Relaxed structures from a DFT study of the reaction SiH2Cl2(g) → SiHCl2* + H* (dissociative adsorption) at two neighbouring top atoms (bare Si and bare Si) on otherwise H-covered Si(111)

They can include metastable forms and reference structures, such as a clean host or a free molecule. Learned potentials proposed many of the starting structures, and made any amorphous part.

A slab (Cl2H18Si73), relaxed in r2SCAN+rVV10 with the first 27 atoms held:
93
Lattice="11.5311 0 0 -5.7655 9.9862 0 0 0 30" pbc="T T F"
H 0 0 6
H 3.844 0 6
H 7.687 0 6
H -1.922 3.329 6
H 1.922 3.329 6
H 5.765 3.329 6
H -3.844 6.657 6
H 0 6.657 6
H 3.844 6.657 6
Si 0 0 7.49
Si 3.844 0 7.49
Si 7.687 0 7.49
Si -1.922 3.329 7.49
Si 1.922 3.329 7.49
Si 5.765 3.329 7.49
Si -3.844 6.657 7.49
Si 0 6.657 7.49
Si 3.844 6.657 7.49
Si 0 2.219 8.275
Si 3.844 2.219 8.275
Si 7.687 2.219 8.275
Si -1.922 5.548 8.275
Si 1.922 5.548 8.275
Si 5.766 5.548 8.275
Si -3.844 8.877 8.275
Si 0 8.877 8.275
Si 3.844 8.877 8.275
Si -0.002 2.218 10.623
Si 3.844 2.218 10.625
Si 7.69 2.218 10.625
Si -1.923 5.546 10.622
Si 1.922 5.547 10.625
Si 5.769 5.549 10.624
Si -3.846 8.876 10.625
Si 0 8.877 10.624
Si 3.846 8.879 10.625
Si 1.921 1.11 11.409
Si 5.768 1.109 11.409
Si 9.611 1.109 11.416
Si -0.002 4.437 11.406
Si 3.848 4.439 11.407
Si 7.69 4.436 11.413
Si -1.922 7.765 11.404
Si 1.925 7.767 11.407
Si 5.764 7.766 11.417
Si 1.912 1.101 13.762
Si 5.768 1.107 13.761
Si 9.621 1.112 13.769
Si -0.011 4.425 13.759
Si 3.848 4.431 13.76
Si 7.701 4.431 13.766
Si -1.934 7.773 13.756
Si 1.924 7.775 13.762
Si 5.775 7.784 13.775
Si 3.842 0.002 14.544
Si 1.92 3.33 14.533
Si 5.775 3.328 14.541
Si 7.686 6.65 14.55
Si -0.002 6.654 14.514
Si 3.846 6.653 14.534
Si 0 0.008 14.596
Si 7.695 0.006 14.552
Si 9.612 3.321 14.585
Si 7.7 0.009 16.904
Si 1.828 3.19 16.899
Si -1.817 3.262 16.939
Si 5.781 3.312 16.888
Si -3.833 6.666 16.901
Si -0.042 6.672 16.88
Si 3.893 6.686 16.912
Si -1.931 9.977 16.894
Si 0.012 0.111 16.956
Si 1.927 5.481 17.272
Si 3.846 2.219 17.637
Si -1.93 5.5 17.647
Si 7.723 2.232 17.66
Si 5.791 5.523 17.659
Si -3.863 8.888 17.667
Si 0.009 8.892 17.652
Si 3.869 8.915 17.672
Si 0.006 2.225 18.039
H 3.843 2.204 19.131
H 1.73 5.198 19.118
H -1.901 5.569 19.144
H -0.017 8.869 19.146
H 7.682 2.214 19.156
H 5.774 5.535 19.155
H -3.816 8.867 19.162
H 3.841 8.878 19.167
Si 1.457 5.216 20.627
H 0.082 4.807 20.93
Cl 1.762 7.147 21.164
Cl 2.824 3.987 21.465

A slab (Cl2H18Si73), relaxed in r2SCAN+rVV10 with the first 27 atoms held:
93
Lattice="11.5311 0 0 -5.7655 9.9862 0 0 0 30" pbc="T T F"
H 0 0 6
H 3.844 0 6
H 7.687 0 6
H -1.922 3.329 6
H 1.922 3.329 6
H 5.765 3.329 6
H -3.844 6.657 6
H 0 6.657 6
H 3.844 6.657 6
Si 0 0 7.49
Si 3.844 0 7.49
Si 7.687 0 7.49
Si -1.922 3.329 7.49
Si 1.922 3.329 7.49
Si 5.765 3.329 7.49
Si -3.844 6.657 7.49
Si 0 6.657 7.49
Si 3.844 6.657 7.49
Si 0 2.219 8.275
Si 3.844 2.219 8.275
Si 7.687 2.219 8.275
Si -1.922 5.548 8.275
Si 1.922 5.548 8.275
Si 5.766 5.548 8.275
Si -3.844 8.877 8.275
Si 0 8.877 8.275
Si 3.844 8.877 8.275
Si -0.001 2.217 10.624
Si 3.844 2.218 10.625
Si 7.689 2.218 10.625
Si -1.923 5.546 10.623
Si 1.921 5.546 10.625
Si 5.769 5.547 10.624
Si -3.845 8.878 10.626
Si 0 8.877 10.624
Si 3.846 8.878 10.624
Si 1.922 1.112 11.414
Si 5.766 1.109 11.409
Si 9.611 1.108 11.414
Si -0.002 4.436 11.408
Si 3.847 4.438 11.407
Si 7.689 4.436 11.412
Si -1.922 7.765 11.406
Si 1.924 7.766 11.405
Si 5.765 7.765 11.412
Si 1.914 1.105 13.769
Si 5.766 1.106 13.761
Si 9.622 1.111 13.766
Si -0.012 4.424 13.761
Si 3.846 4.43 13.761
Si 7.7 4.429 13.765
Si -1.934 7.772 13.759
Si 1.923 7.773 13.759
Si 5.778 7.784 13.767
Si 7.695 0.005 14.545
Si 1.918 3.335 14.549
Si 5.773 3.327 14.54
Si 7.685 6.647 14.548
Si -0.002 6.652 14.517
Si 3.85 6.655 14.522
Si 0.001 0.005 14.59
Si 3.843 0.001 14.553
Si 9.61 3.318 14.584
Si 7.697 0.009 16.895
Si 0.013 0.111 16.947
Si 1.818 3.182 16.92
Si -1.817 3.255 16.937
Si 5.778 3.308 16.888
Si -3.833 6.661 16.899
Si -0.049 6.667 16.885
Si 3.893 6.684 16.893
Si -1.93 9.973 16.906
Si 1.927 5.479 17.269
Si 3.845 2.216 17.645
Si 7.721 2.23 17.658
Si -1.935 5.49 17.652
Si 5.787 5.522 17.652
Si -3.867 8.882 17.667
Si 0.015 8.886 17.654
Si 3.87 8.915 17.654
Si -0.007 2.211 18.055
H 3.852 2.206 19.14
H 1.761 5.281 19.091
H -1.917 5.553 19.146
H 3.839 8.885 19.15
H 7.679 2.207 19.154
H 5.758 5.537 19.15
H -3.827 8.861 19.163
H 0.017 8.857 19.151
H 3.028 6.893 20.421
Si 2.098 5.76 20.512
Cl 0.344 6.312 21.348
Cl 2.955 4.185 21.437

A slab (Cl2H18Si73), relaxed in r2SCAN+rVV10 with the first 27 atoms held:
93
Lattice="11.5311 0 0 -5.7655 9.9862 0 0 0 30" pbc="T T F"
H 0 0 6
H 3.844 0 6
H 7.687 0 6
H -1.922 3.329 6
H 1.922 3.329 6
H 5.765 3.329 6
H -3.844 6.657 6
H 0 6.657 6
H 3.844 6.657 6
Si 0 0 7.49
Si 3.844 0 7.49
Si 7.687 0 7.49
Si -1.922 3.329 7.49
Si 1.922 3.329 7.49
Si 5.765 3.329 7.49
Si -3.844 6.657 7.49
Si 0 6.657 7.49
Si 3.844 6.657 7.49
Si 0 2.219 8.275
Si 3.844 2.219 8.275
Si 7.687 2.219 8.275
Si -1.922 5.548 8.275
Si 1.922 5.548 8.275
Si 5.766 5.548 8.275
Si -3.844 8.877 8.275
Si 0 8.877 8.275
Si 3.844 8.877 8.275
Si 0 2.22 10.626
Si 3.844 2.219 10.625
Si 7.688 2.218 10.624
Si -1.921 5.547 10.625
Si 1.922 5.548 10.627
Si 5.766 5.545 10.621
Si -3.842 8.877 10.62
Si 0.002 8.877 10.624
Si 3.844 8.877 10.625
Si 1.922 1.109 11.408
Si 5.767 1.109 11.411
Si 9.61 1.11 11.413
Si 0.001 4.438 11.418
Si 3.844 4.438 11.412
Si 7.688 4.437 11.407
Si -1.921 7.767 11.406
Si 1.923 7.766 11.415
Si 5.769 7.764 11.397
Si 5.773 7.762 13.745
Si 1.922 1.107 13.761
Si 5.768 1.109 13.764
Si 9.612 1.11 13.767
Si -0.001 4.441 13.777
Si 3.846 4.439 13.767
Si 7.686 4.437 13.759
Si -1.923 7.769 13.757
Si 1.924 7.766 13.77
Si 3.845 -0.001 14.546
Si 1.923 3.326 14.549
Si -3.841 6.655 14.543
Si 3.854 6.66 14.541
Si 5.768 9.976 14.538
Si 7.69 0 14.552
Si 5.768 3.328 14.551
Si 9.606 3.329 14.552
Si -0.003 6.663 14.555
Si 7.693 0 16.903
Si -1.918 3.327 16.911
Si 1.932 3.315 16.914
Si 5.773 3.327 16.904
Si -3.837 6.654 16.895
Si -0.001 6.663 16.915
Si 3.865 6.664 16.898
Si -1.917 9.982 16.897
Si 5.771 9.968 16.893
Si 0.005 2.2 17.587
Si 1.939 5.548 17.558
Si 3.858 2.209 17.671
Si 7.693 2.216 17.672
Si -1.92 5.546 17.674
Si 5.776 5.544 17.668
Si -3.836 8.87 17.663
Si 0.006 8.884 17.671
Si 3.847 8.878 17.67
H 3.862 2.2 19.165
H 7.692 2.216 19.168
H -1.943 5.559 19.169
H 5.771 5.55 19.164
H -3.843 8.871 19.158
H -0.002 8.904 19.165
H 3.855 8.88 19.164
H 0.297 4.137 19.666
H 2.584 4.187 20.579
Si 1.168 4.531 20.793
Cl 1.002 6.547 21.097
Cl 0.507 3.538 22.453
